Relaxed structures from a DFT study of Zn(dmap) adsorbed on Ni(111)

They can include metastable forms and reference structures, such as a clean host or a free molecule. Learned potentials proposed many of the starting structures, and made any amorphous part.

A slab (C5H12NNi64OZn, net moment 39.1 μB), relaxed in rev-vdW-DF2 with the first 32 atoms held:
84
Lattice="9.8909 0 0 -4.9455 8.5658 0 0 0 25" pbc="T T F"
Ni 0 0 6
Ni 2.473 0 6
Ni 4.946 0 6
Ni 7.418 0 6
Ni -1.236 2.141 6
Ni 1.236 2.141 6
Ni 3.709 2.141 6
Ni 6.182 2.141 6
Ni -2.473 4.283 6
Ni 0 4.283 6
Ni 2.473 4.283 6
Ni 4.946 4.283 6
Ni -3.709 6.424 6
Ni -1.236 6.424 6
Ni 1.236 6.424 6
Ni 3.709 6.424 6
Ni 0 1.428 8.019
Ni 2.473 1.428 8.019
Ni 4.946 1.428 8.019
Ni 7.418 1.428 8.019
Ni -1.236 3.569 8.019
Ni 1.236 3.569 8.019
Ni 3.709 3.569 8.019
Ni 6.182 3.569 8.019
Ni -2.473 5.71 8.019
Ni 0 5.71 8.019
Ni 2.473 5.71 8.019
Ni 4.946 5.71 8.019
Ni -3.709 7.852 8.019
Ni -1.236 7.852 8.019
Ni 1.236 7.852 8.019
Ni 3.709 7.852 8.019
Ni 3.714 0.714 10.036
Ni 6.192 0.702 10.049
Ni 8.655 0.701 10.038
Ni 0.005 2.852 10.042
Ni 2.475 2.858 10.047
Ni 4.954 2.851 10.031
Ni 7.421 2.853 10.029
Ni 1.241 4.981 10.028
Ni 6.186 4.997 10.027
Ni -2.471 7.139 10.027
Ni -0.014 7.144 10.001
Ni 2.482 7.135 10.011
Ni 4.96 7.142 10.01
Ni 1.238 0.735 10.07
Ni -1.214 4.985 10.066
Ni 3.696 4.978 10.056
Ni 1.182 6.446 11.93
Ni 3.752 2.125 12.021
Ni 6.188 2.13 12.042
Ni 8.618 2.113 12.008
Ni 4.976 4.274 12.034
Ni 7.405 4.278 12.035
Ni -3.693 6.423 12.029
Ni -1.254 6.436 12.03
Ni 3.777 6.423 11.987
Ni -4.935 8.556 12.039
Ni -2.461 8.557 12.038
Ni -0.004 8.563 12.048
Ni 1.25 2.107 12.095
Ni -0.055 4.302 12.1
Ni 2.534 4.323 12.118
Ni 2.478 8.547 12.097
O 1.233 3.601 13.435
Zn 2.428 6.829 13.866
H 0.156 1.573 14.7
C 1.184 3.463 14.861
H -0.929 2.961 14.952
H 0.128 5.324 15.091
C 0.041 2.525 15.241
H 2.14 3.002 15.169
H 3.726 4.464 15.211
C 0.974 4.803 15.574
N 2.114 5.771 15.657
C 3.386 5.116 16.028
H 4.151 5.889 16.182
H 0.043 2.323 16.324
H 0.819 7.29 16.355
H 0.683 4.567 16.617
C 1.759 6.805 16.653
H 2.552 7.564 16.696
H 3.269 4.528 16.957
H 1.633 6.354 17.655

A slab (C5H12NNi64OZn, net moment 39.1 μB), relaxed in rev-vdW-DF2 with the first 32 atoms held:
84
Lattice="9.8909 0 0 -4.9455 8.5658 0 0 0 25" pbc="T T F"
Ni 0 0 6
Ni 2.473 0 6
Ni 4.946 0 6
Ni 7.418 0 6
Ni -1.236 2.141 6
Ni 1.236 2.141 6
Ni 3.709 2.141 6
Ni 6.182 2.141 6
Ni -2.473 4.283 6
Ni 0 4.283 6
Ni 2.473 4.283 6
Ni 4.946 4.283 6
Ni -3.709 6.424 6
Ni -1.236 6.424 6
Ni 1.236 6.424 6
Ni 3.709 6.424 6
Ni 0 1.428 8.019
Ni 2.473 1.428 8.019
Ni 4.946 1.428 8.019
Ni 7.418 1.428 8.019
Ni -1.236 3.569 8.019
Ni 1.236 3.569 8.019
Ni 3.709 3.569 8.019
Ni 6.182 3.569 8.019
Ni -2.473 5.71 8.019
Ni 0 5.71 8.019
Ni 2.473 5.71 8.019
Ni 4.946 5.71 8.019
Ni -3.709 7.852 8.019
Ni -1.236 7.852 8.019
Ni 1.236 7.852 8.019
Ni 3.709 7.852 8.019
Ni 1.238 0.717 10.028
Ni 3.717 0.711 10.038
Ni 6.185 0.71 10.039
Ni 8.657 0.714 10.034
Ni 4.949 2.846 10.038
Ni 0.005 2.861 10.04
Ni -1.228 4.985 10.016
Ni 1.238 4.989 10.024
Ni 3.709 4.994 10.027
Ni 6.191 4.993 10.027
Ni -2.469 7.138 10.014
Ni 2.476 7.135 10.025
Ni 4.949 7.137 10.035
Ni 0.008 7.154 10.048
Ni 2.493 2.843 10.065
Ni 7.407 2.841 10.063
Ni -1.215 2.142 12.039
Ni 1.223 2.142 12.039
Ni -2.465 4.286 12.031
Ni 2.474 4.284 12.031
Ni 4.95 4.322 12.006
Ni -1.282 6.394 11.988
Ni 1.291 6.391 12.023
Ni 3.725 6.423 12.035
Ni 6.18 6.423 12.034
Ni -2.513 8.544 12.007
Ni 2.522 8.543 12.023
Ni -4.94 8.565 12.042
Ni 3.66 2.166 12.092
Ni 6.238 2.165 12.086
Ni 0.001 4.29 12.063
Ni 0.007 8.524 12.085
O 4.952 1.446 13.405
Zn 0.021 6.86 13.907
H 3.012 0.673 14.703
C 4.993 1.475 14.841
H 5.661 3.527 14.825
H -2.698 7.102 15.033
H 5.978 1.06 15.129
H 3.905 3.338 15.053
C 4.888 2.917 15.318
C 3.855 0.621 15.416
N -0.776 7.746 15.648
C -2.043 7.023 15.914
H -1.83 5.961 16.1
H 3.511 1.045 16.38
H 5.025 2.975 16.41
H 1.091 8.1 16.59
H -2.552 7.455 16.796
C 0.145 7.582 16.79
H 0.356 6.515 16.937
H -0.306 7.993 17.712

A slab (C5H12NNi64OZn, net moment 39.1 μB), relaxed in rev-vdW-DF2 with the first 32 atoms held:
84
Lattice="9.8909 0 0 -4.9455 8.5658 0 0 0 25" pbc="T T F"
Ni 0 0 6
Ni 2.473 0 6
Ni 4.946 0 6
Ni 7.418 0 6
Ni -1.236 2.141 6
Ni 1.236 2.141 6
Ni 3.709 2.141 6
Ni 6.182 2.141 6
Ni -2.473 4.283 6
Ni 0 4.283 6
Ni 2.473 4.283 6
Ni 4.946 4.283 6
Ni -3.709 6.424 6
Ni -1.236 6.424 6
Ni 1.236 6.424 6
Ni 3.709 6.424 6
Ni 0 1.428 8.019
Ni 2.473 1.428 8.019
Ni 4.946 1.428 8.019
Ni 7.418 1.428 8.019
Ni -1.236 3.569 8.019
Ni 1.236 3.569 8.019
Ni 3.709 3.569 8.019
Ni 6.182 3.569 8.019
Ni -2.473 5.71 8.019
Ni 0 5.71 8.019
Ni 2.473 5.71 8.019
Ni 4.946 5.71 8.019
Ni -3.709 7.852 8.019
Ni -1.236 7.852 8.019
Ni 1.236 7.852 8.019
Ni 3.709 7.852 8.019
Ni 1.244 0.708 10.033
Ni 6.191 0.705 10.01
Ni 2.473 2.85 10.033
Ni 4.932 2.865 9.998
Ni 7.436 2.859 10.025
Ni -1.229 4.996 10.041
Ni 3.708 4.996 10.025
Ni -2.468 7.137 10.03
Ni 0.013 7.145 10.039
Ni 2.478 7.125 10.012
Ni 4.948 7.136 10.028
Ni 3.727 0.709 10.051
Ni 8.664 0.734 10.061
Ni -0.003 2.85 10.051
Ni 1.22 4.984 10.069
Ni 6.203 4.985 10.062
Ni 6.13 2.178 11.92
Ni 2.491 0.002 12.043
Ni 1.272 2.113 12.023
Ni 3.709 2.148 12.042
Ni 2.489 4.275 12.038
Ni 4.929 4.291 12.026
Ni -3.708 6.439 12.034
Ni 1.252 6.418 12.036
Ni 3.722 6.407 12.028
Ni -1.226 6.475 12.011
Ni -4.92 8.545 12.038
Ni 2.507 8.498 11.996
Ni 4.976 0.012 12.104
Ni 8.641 2.069 12.133
Ni 0.043 4.29 12.098
Ni 7.378 4.324 12.088
O -1.265 3.577 13.43
Zn 6.619 0.985 13.872
H 6.533 4.025 14.736
H 0.316 5.135 14.828
C -1.254 3.653 14.865
H -1.322 5.82 14.958
H -0.594 2.839 15.217
H 4.697 2.741 15.252
C -0.671 4.995 15.293
C 7.218 3.505 15.431
N 6.685 2.125 15.639
C 5.265 2.245 16.052
H 4.842 1.244 16.215
H 8.487 1.257 16.345
H 7.166 4.019 16.412
H -0.563 5.041 16.389
C 7.451 1.404 16.674
H 6.997 0.417 16.839
H 5.186 2.833 16.984
H 7.446 1.968 17.626

A slab (C5H12NNi64OZn, net moment 39.2 μB), relaxed in rev-vdW-DF2 with the first 32 atoms held:
84
Lattice="9.8909 0 0 -4.9455 8.5658 0 0 0 25" pbc="T T F"
Ni 0 0 6
Ni 2.473 0 6
Ni 4.946 0 6
Ni 7.418 0 6
Ni -1.236 2.141 6
Ni 1.236 2.141 6
Ni 3.709 2.141 6
Ni 6.182 2.141 6
Ni -2.473 4.283 6
Ni 0 4.283 6
Ni 2.473 4.283 6
Ni 4.946 4.283 6
Ni -3.709 6.424 6
Ni -1.236 6.424 6
Ni 1.236 6.424 6
Ni 3.709 6.424 6
Ni 0 1.428 8.019
Ni 2.473 1.428 8.019
Ni 4.946 1.428 8.019
Ni 7.418 1.428 8.019
Ni -1.236 3.569 8.019
Ni 1.236 3.569 8.019
Ni 3.709 3.569 8.019
Ni 6.182 3.569 8.019
Ni -2.473 5.71 8.019
Ni 0 5.71 8.019
Ni 2.473 5.71 8.019
Ni 4.946 5.71 8.019
Ni -3.709 7.852 8.019
Ni -1.236 7.852 8.019
Ni 1.236 7.852 8.019
Ni 3.709 7.852 8.019
Ni 1.242 0.708 10.031
Ni 3.721 0.706 10.03
Ni 6.184 0.716 10.037
Ni 8.655 0.71 10.038
Ni 2.478 2.842 10.005
Ni 0.003 2.856 10.033
Ni 7.42 2.855 10.033
Ni -1.239 4.994 10.035
Ni 1.232 5.005 10.017
Ni 3.724 4.993 10.034
Ni -2.464 7.13 10.033
Ni 0.011 7.131 10.047
Ni 2.464 7.139 10.018
Ni 4.957 7.138 10.014
Ni 4.947 2.873 10.069
Ni 6.166 4.985 10.073
Ni 2.438 4.236 11.94
Ni 0.012 0.011 12.032
Ni 7.418 0.004 12.049
Ni -1.231 2.141 12.035
Ni 1.235 2.129 12.023
Ni 3.701 2.117 12.015
Ni 6.192 2.133 12.032
Ni -2.461 4.278 12.035
Ni -0.001 4.282 12.036
Ni -3.695 6.441 12.022
Ni -1.226 6.421 12.039
Ni 3.724 6.486 11.96
Ni -2.465 8.562 12.037
Ni 0.005 8.559 12.04
Ni 1.254 6.416 12.092
Ni 4.936 4.279 12.237
Zn 2.761 5.558 13.932
O 4.562 4.585 14.156
H 3.863 2.696 14.695
H 6.333 2.646 14.761
H 1.684 2.908 14.899
C 4.417 3.56 15.129
H 0.385 4.077 15.201
C 5.774 3.068 15.611
C 1.307 3.648 15.618
N 2.305 4.722 15.818
H 6.359 3.905 16.024
C 3.606 4.165 16.282
H 5.666 2.283 16.377
H 0.84 6.135 16.367
H 1.086 3.15 16.581
H 4.192 4.999 16.701
C 1.779 5.725 16.762
H 2.504 6.542 16.876
H 3.426 3.421 17.081
H 1.586 5.271 17.752

A slab (C5H12NNi64OZn, net moment 39.2 μB), relaxed in rev-vdW-DF2 with the first 32 atoms held:
84
Lattice="9.8909 0 0 -4.9455 8.5658 0 0 0 25" pbc="T T F"
Ni 0 0 6
Ni 2.473 0 6
Ni 4.946 0 6
Ni 7.418 0 6
Ni -1.236 2.141 6
Ni 1.236 2.141 6
Ni 3.709 2.141 6
Ni 6.182 2.141 6
Ni -2.473 4.283 6
Ni 0 4.283 6
Ni 2.473 4.283 6
Ni 4.946 4.283 6
Ni -3.709 6.424 6
Ni -1.236 6.424 6
Ni 1.236 6.424 6
Ni 3.709 6.424 6
Ni 0 1.428 8.019
Ni 2.473 1.428 8.019
Ni 4.946 1.428 8.019
Ni 7.418 1.428 8.019
Ni -1.236 3.569 8.019
Ni 1.236 3.569 8.019
Ni 3.709 3.569 8.019
Ni 6.182 3.569 8.019
Ni -2.473 5.71 8.019
Ni 0 5.71 8.019
Ni 2.473 5.71 8.019
Ni 4.946 5.71 8.019
Ni -3.709 7.852 8.019
Ni -1.236 7.852 8.019
Ni 1.236 7.852 8.019
Ni 3.709 7.852 8.019
Ni 3.711 0.695 10.026
Ni 8.66 0.713 10.029
Ni -0.005 2.857 10.012
Ni 2.468 2.853 10.011
Ni 4.967 2.861 9.999
Ni 7.426 2.856 10.025
Ni 1.245 4.985 10.04
Ni 3.707 4.984 10.05
Ni 6.185 4.997 10.033
Ni -2.467 7.141 10.046
Ni 0.006 7.133 10.041
Ni 2.478 7.134 10.031
Ni 4.944 7.136 10.032
Ni 1.258 0.697 10.062
Ni 6.168 0.699 10.064
Ni -1.227 5.017 10.067
Ni 3.769 2.159 11.922
Ni 1.177 2.141 11.998
Ni 8.644 2.141 12.03
Ni 6.205 2.15 12.026
Ni 0 4.272 12.036
Ni 4.959 4.277 12.048
Ni 7.414 4.275 12.031
Ni 1.281 6.393 12.018
Ni 3.711 6.411 12.043
Ni 6.148 6.408 12.017
Ni 2.492 8.559 12.036
Ni 4.922 8.557 12.039
Ni 2.416 0.039 12.129
Ni 5.003 0.016 12.096
Ni 2.478 4.263 12.098
Ni -1.231 6.393 12.086
O -1.225 7.877 13.448
Zn 2.532 2.523 13.869
H -0.77 5.615 14.712
C -1.119 7.738 14.874
H 5.172 1.55 14.991
H -2.468 6.039 15.027
H -0.071 7.962 15.14
H -3.092 8.522 15.235
C -1.426 6.296 15.274
C 2.873 0.1 15.633
N 3.151 1.571 15.643
C 4.581 1.878 15.858
H 4.7 2.966 15.95
H -1.257 6.144 16.352
H 1.271 1.954 16.535
C 2.331 2.184 16.711
H 2.467 3.274 16.7
H -2.065 8.331 16.689
H 4.953 1.391 16.778
H 2.626 1.792 17.702
